Relaxed structures: Pa-3 PtAs2(110) on P63/mmc WSe2(0001)

2 cells of PtAs2(110) on 11 of WSe2(0001), with [1-10] along [5-4-10]; the film is strained by +4.3% and −2.2% in the plane and −0.6% along its normal. The learned potential PET-MAD placed the film on the substrate, for up to three pairs of terminations. DFT then relaxed up to 6 Å on each side of the interface, with the rest of the substrate held and the rest of the film rigid, and the same atoms of each slab alone.

The interface (88 As, 44 Pt, 88 Se and 44 W atoms), relaxed in r2SCAN+rVV10:
264
Lattice="-1.6497 8.5719 0 -11.5476 -2.8573 0 0 0 61.44" pbc="T T F"
Se -9.892 -1.912 6.527
Se -11.541 0.946 6.527
Se -8.242 0.946 6.527
Se -4.943 0.946 6.527
Se -1.643 0.946 6.527
Se -9.892 3.803 6.527
Se -6.592 3.803 6.527
Se -3.293 3.803 6.527
Se -8.242 6.66 6.527
Se -4.943 6.66 6.527
Se -1.643 6.66 6.527
W -11.544 -0.959 8.19
W -8.245 -0.959 8.19
W -4.945 -0.959 8.19
W -9.894 1.898 8.19
W -6.595 1.898 8.19
W -3.296 1.898 8.19
W -11.544 4.755 8.19
W -8.245 4.755 8.19
W -4.945 4.755 8.19
W -1.646 4.755 8.19
W -3.296 7.613 8.19
Se -9.894 -1.912 9.851
Se -11.544 0.945 9.851
Se -8.245 0.945 9.851
Se -4.945 0.945 9.851
Se -1.646 0.945 9.851
Se -9.894 3.803 9.851
Se -6.595 3.802 9.851
Se -3.296 3.802 9.851
Se -8.245 6.66 9.851
Se -4.945 6.66 9.851
Se -1.646 6.66 9.851
Se -11.548 -0.952 13.167
Se -8.248 -0.952 13.167
Se -4.949 -0.952 13.167
Se -9.898 1.905 13.167
Se -6.599 1.905 13.167
Se -3.299 1.905 13.167
Se -11.548 4.762 13.167
Se -8.248 4.762 13.167
Se -4.949 4.762 13.167
Se -1.65 4.762 13.167
Se -3.299 7.619 13.167
W -9.898 -1.905 14.833
W -11.548 0.952 14.833
W -8.248 0.952 14.833
W -4.949 0.952 14.833
W -1.65 0.952 14.833
W -9.898 3.81 14.833
W -6.599 3.81 14.833
W -3.299 3.81 14.833
W -8.248 6.667 14.833
W -4.949 6.667 14.833
W -1.65 6.667 14.833
Se -11.548 -0.952 16.499
Se -8.248 -0.952 16.499
Se -4.949 -0.952 16.499
Se -9.898 1.905 16.499
Se -6.599 1.905 16.499
Se -3.299 1.905 16.499
Se -11.548 4.762 16.499
Se -8.248 4.762 16.499
Se -4.949 4.762 16.499
Se -1.65 4.762 16.499
Se -3.299 7.619 16.499
Se -9.898 -1.905 19.709
Se -11.548 0.952 19.709
Se -8.248 0.952 19.709
Se -4.949 0.952 19.709
Se -1.65 0.952 19.709
Se -9.898 3.81 19.709
Se -6.599 3.81 19.709
Se -3.299 3.81 19.709
Se -8.248 6.667 19.709
Se -4.949 6.667 19.709
Se -1.65 6.667 19.709
W -11.548 -0.952 21.375
W -8.248 -0.952 21.375
W -4.949 -0.952 21.375
W -9.898 1.905 21.375
W -6.599 1.905 21.375
W -3.299 1.905 21.375
W -11.548 4.762 21.375
W -8.248 4.762 21.375
W -4.949 4.762 21.375
W -1.65 4.762 21.375
W -3.299 7.619 21.375
Se -9.898 -1.905 23.041
Se -11.548 0.952 23.041
Se -8.248 0.952 23.041
Se -4.949 0.952 23.041
Se -1.65 0.952 23.041
Se -9.898 3.81 23.041
Se -6.599 3.81 23.041
Se -3.299 3.81 23.041
Se -8.248 6.667 23.041
Se -4.949 6.667 23.041
Se -1.65 6.667 23.041
Se -11.557 -0.957 26.289
Se -8.265 -0.982 26.278
Se -4.982 -0.948 26.265
Se -9.915 1.902 26.277
Se -6.609 1.906 26.259
Se -3.308 1.9 26.271
Se -11.564 4.757 26.295
Se -8.272 4.761 26.284
Se -4.972 4.765 26.256
Se -1.661 4.767 26.276
Se -3.296 7.629 26.268
W -8.247 0.931 27.915
W -11.568 0.95 27.948
W -4.965 0.957 27.934
W -6.62 3.807 27.934
W -3.319 3.809 27.923
W -4.962 6.69 27.906
W -9.912 -1.912 27.962
W -1.665 0.95 27.951
W -9.911 3.807 27.956
W -8.262 6.659 27.959
W -1.669 6.664 27.958
Se -11.569 -0.952 29.618
Se -8.259 -0.95 29.625
Se -4.947 -0.944 29.597
Se -9.88 1.878 29.575
Se -6.622 1.895 29.595
Se -3.319 1.913 29.613
Se -8.256 4.749 29.636
Se -11.562 4.752 29.634
Se -4.964 4.796 29.551
Se -1.688 4.752 29.613
Se -3.329 7.618 29.615
As -11.229 2.284 32.186
As -5.391 3.537 32.215
As -6.039 -1.105 32.916
As -0.23 0.389 32.873
As -10.775 -0.128 33.079
As -4.97 1.163 33.126
Pt -8.389 -0.674 33.206
Pt -2.587 0.692 33.243
Pt -9.297 3.407 33.224
Pt -3.518 4.794 33.237
As -7.046 4.119 33.966
As -10.341 5.547 33.955
As -1.294 5.573 33.991
As -4.56 6.936 33.969
Pt -12.529 5.059 35.046
As -7.885 0.624 35.141
As -2.098 2.051 35.143
Pt -6.753 6.455 35.059
Pt -11.699 0.738 35.22
Pt -5.92 2.134 35.223
As -9.695 2.202 35.237
As -3.922 3.607 35.258
As -9.009 5.868 36.023
As -3.231 7.299 36.029
As -10.615 -1.286 36.233
As -4.836 0.12 36.242
Pt -8.396 -0.72 37.22
Pt -2.62 0.706 37.224
Pt -9.236 3.604 37.236
As -11.677 4.038 37.199
Pt -3.461 5.031 37.243
As -5.902 5.456 37.206
As -6.807 3.189 37.262
As -1.032 4.625 37.266
As -6.174 -0.136 38.227
As -0.4 1.292 38.227
As -9.468 1.291 38.329
As -3.694 2.719 38.329
As -8.858 -2.012 39.331
As -3.084 -0.583 39.331
Pt -11.707 0.723 39.333
Pt -5.933 2.152 39.333
As -8.78 4.888 39.337
Pt -12.531 5.008 39.333
As -3.006 6.316 39.337
Pt -6.758 6.436 39.333
As -8.172 1.586 40.335
As -2.398 3.014 40.335
As -11.464 3.008 40.442
As -5.69 4.436 40.442
As -5.965 -1.13 41.438
Pt -8.406 -0.704 41.439
As -10.848 -0.281 41.441
As -0.191 0.299 41.438
Pt -2.632 0.724 41.439
As -5.075 1.148 41.441
Pt -9.232 3.579 41.44
Pt -3.458 5.008 41.44
As -6.999 4.15 42.441
As -1.225 5.579 42.441
As -10.293 5.577 42.543
As -4.519 7.005 42.543
Pt -11.707 0.722 43.547
Pt -5.933 2.15 43.547
As -9.683 2.274 43.544
As -3.909 3.703 43.544
Pt -12.532 5.009 43.546
Pt -6.758 6.437 43.546
As -7.955 0.602 43.551
As -2.181 2.03 43.551
As -8.997 5.872 44.549
As -3.223 7.3 44.549
As -10.639 -1.278 44.656
As -4.865 0.15 44.656
Pt -8.407 -0.707 45.654
Pt -2.633 0.722 45.654
As -6.79 3.156 45.652
Pt -9.231 3.582 45.653
As -11.673 4.005 45.655
As -1.016 4.585 45.652
Pt -3.457 5.01 45.653
As -5.899 5.434 45.655
As -6.174 -0.136 46.655
As -0.4 1.292 46.655
As -9.468 1.291 46.757
As -3.694 2.719 46.757
As -8.858 -2.012 47.758
As -3.084 -0.583 47.758
Pt -11.707 0.723 47.76
Pt -5.933 2.152 47.76
As -8.78 4.888 47.764
Pt -12.531 5.008 47.761
As -3.006 6.316 47.764
Pt -6.758 6.436 47.761
As -8.172 1.586 48.763
As -2.398 3.014 48.763
As -11.464 3.008 48.87
As -5.69 4.436 48.87
Pt -8.394 -0.73 49.844
As -10.824 -0.331 49.83
Pt -2.62 0.698 49.844
As -5.05 1.097 49.83
As -5.951 -1.159 49.89
As -0.177 0.27 49.89
Pt -9.249 3.596 49.882
Pt -3.475 5.024 49.882
As -7.027 4.191 50.857
As -1.253 5.619 50.857
As -10.286 5.593 51.067
As -4.512 7.021 51.067
As -7.934 0.675 51.837
As -2.16 2.103 51.837
Pt -11.707 0.725 51.857
As -9.758 2.232 51.946
Pt -5.933 2.153 51.857
As -3.984 3.66 51.946
Pt -12.545 5.004 52.068
Pt -6.771 6.433 52.068
As -8.987 5.962 53.138
As -3.213 7.39 53.138
As -10.602 -1.212 53.191
As -4.828 0.216 53.191
Pt -9.333 3.61 53.845
Pt -3.559 5.038 53.845
Pt -8.312 -0.472 53.896
Pt -2.538 0.956 53.896
As -6.927 3.073 53.961
As -1.154 4.502 53.961
As -11.676 3.941 54.224
As -5.902 5.37 54.224
As -6.48 0.733 54.976
As -0.706 2.162 54.976

The strained slab of Pa-3 PtAs2(110) alone (88 As and 44 Pt atoms), relaxed in r2SCAN+rVV10:
132
Lattice="-1.6497 8.5719 0 -11.5476 -2.8573 0 0 0 36" pbc="T T F"
As -11.181 2.23 6.551
As -5.408 3.658 6.551
As -6.037 -1.038 7.351
As -0.263 0.391 7.351
As -10.772 -0.133 7.557
As -4.998 1.296 7.557
Pt -8.381 -0.675 7.731
Pt -2.607 0.753 7.731
Pt -9.306 3.395 7.684
Pt -3.532 4.824 7.684
As -7.023 4.13 8.389
As -10.331 5.545 8.428
As -1.249 5.558 8.389
As -4.557 6.973 8.428
Pt -12.521 5.07 9.499
Pt -6.747 6.498 9.499
As -7.873 0.663 9.623
As -2.099 2.092 9.623
Pt -11.691 0.753 9.683
As -9.694 2.225 9.709
Pt -5.918 2.182 9.684
As -3.92 3.653 9.709
As -8.997 5.892 10.484
As -3.223 7.321 10.484
As -10.608 -1.272 10.698
As -4.834 0.157 10.698
Pt -8.39 -0.696 11.687
Pt -2.616 0.733 11.687
As -6.798 3.223 11.727
Pt -9.228 3.634 11.701
As -11.672 4.063 11.658
As -1.025 4.652 11.727
Pt -3.455 5.062 11.701
As -5.899 5.492 11.657
As -6.169 -0.109 12.689
As -0.396 1.32 12.689
As -9.464 1.318 12.791
As -3.69 2.747 12.791
As -8.853 -1.984 13.793
As -3.08 -0.556 13.793
Pt -11.703 0.75 13.794
Pt -5.929 2.179 13.794
As -8.775 4.915 13.799
Pt -12.527 5.035 13.795
As -3.002 6.344 13.799
Pt -6.753 6.464 13.795
As -8.168 1.613 14.797
As -2.394 3.042 14.797
As -11.459 3.035 14.904
As -5.685 4.464 14.904
As -5.96 -1.102 15.9
Pt -8.401 -0.677 15.901
As -10.844 -0.253 15.903
As -0.186 0.326 15.9
Pt -2.627 0.752 15.901
As -5.07 1.176 15.903
Pt -9.227 3.606 15.902
Pt -3.453 5.035 15.902
As -6.994 4.177 16.903
As -1.22 5.606 16.903
As -10.288 5.604 17.005
As -4.514 7.033 17.005
As -7.951 0.629 18.013
Pt -11.702 0.749 18.009
As -2.177 2.058 18.013
Pt -5.928 2.178 18.009
As -9.678 2.302 18.007
As -3.904 3.73 18.007
Pt -12.527 5.036 18.008
Pt -6.754 6.465 18.008
As -8.993 5.899 19.011
As -3.219 7.328 19.011
As -10.634 -1.251 19.118
As -4.86 0.178 19.118
Pt -8.402 -0.679 20.116
Pt -2.628 0.749 20.116
As -6.785 3.184 20.114
Pt -9.226 3.609 20.115
As -11.669 4.033 20.117
As -1.011 4.612 20.114
Pt -3.452 5.038 20.115
As -5.895 5.461 20.117
As -6.169 -0.109 21.117
As -0.396 1.32 21.117
As -9.464 1.318 21.219
As -3.69 2.747 21.219
As -8.853 -1.984 22.221
As -3.08 -0.556 22.221
Pt -11.703 0.75 22.222
Pt -5.929 2.179 22.222
As -8.775 4.915 22.227
Pt -12.527 5.035 22.223
As -3.002 6.344 22.227
Pt -6.753 6.464 22.223
As -8.168 1.613 23.225
As -2.394 3.042 23.225
As -11.459 3.035 23.332
As -5.685 4.464 23.332
Pt -8.389 -0.703 24.306
As -10.819 -0.304 24.292
Pt -2.615 0.726 24.306
As -5.045 1.125 24.292
Pt -9.245 3.623 24.344
Pt -3.471 5.052 24.344
As -5.946 -1.131 24.352
As -0.172 0.297 24.352
As -7.022 4.218 25.32
As -1.248 5.647 25.32
As -10.281 5.62 25.529
As -4.508 7.049 25.529
As -7.93 0.702 26.299
Pt -11.703 0.752 26.319
As -2.156 2.131 26.299
Pt -5.929 2.181 26.319
As -9.753 2.259 26.408
As -3.98 3.688 26.408
Pt -12.54 5.032 26.53
Pt -6.766 6.46 26.53
As -8.982 5.989 27.599
As -3.208 7.418 27.599
As -10.597 -1.185 27.653
As -4.823 0.244 27.653
Pt -9.328 3.637 28.307
Pt -3.555 5.066 28.307
Pt -8.308 -0.445 28.358
Pt -2.534 0.984 28.358
As -6.923 3.101 28.423
As -1.149 4.53 28.423
As -11.671 3.969 28.686
As -5.897 5.397 28.686
As -6.475 0.761 29.438
As -0.702 2.189 29.438
